Relaxed crystal structures

Nb4InAlC2 (P-6m2), relaxed in r2SCAN:
{"group": "P-6m2", "cell": {"a": 3.142, "c": 14.216}, "sites": [["Nb", "2g", 0, 0, 0.3428], ["Nb", "2h", "1/3", "2/3", 0.1713], ["In", "1a", 0, 0, 0], ["Al", "1d", "1/3", "2/3", 0.5], ["C", "2i", "2/3", "1/3", 0.2565]]}

HfNb2C2 (Immm), relaxed in r2SCAN:
{"group": "Immm", "cell": {"a": 3.224, "b": 4.368, "c": 9.864}, "sites": [["Hf", "2a", 0, 0, 0], ["Nb", "4i", 0, 0, 0.3148], ["C", "4j", 0.5, 0, 0.1655]]}

HfNb2C2 (R-3m), relaxed in r2SCAN:
{"group": "R-3m", "cell": {"a": 3.192, "c": 22.876}, "sites": [["Hf", "3a", 0, 0, 0], ["Nb", "6c", 0, 0, 0.2207], ["C", "6c", 0, 0, 0.3945]]}

Nb3C2 (R-3m), relaxed in r2SCAN:
{"group": "R-3m", "cell": {"a": 3.165, "c": 22.451}, "sites": [["Nb", "3a", 0, 0, 0], ["Nb", "6c", 0, 0, 0.222], ["C", "6c", 0, 0, 0.3926]]}

TiNb2C2 (R-3m), relaxed in r2SCAN:
{"group": "R-3m", "cell": {"a": 3.124, "c": 22.233}, "sites": [["Ti", "3a", 0, 0, 0], ["Nb", "6c", 0, 0, 0.2226], ["C", "6c", 0, 0, 0.3906]]}
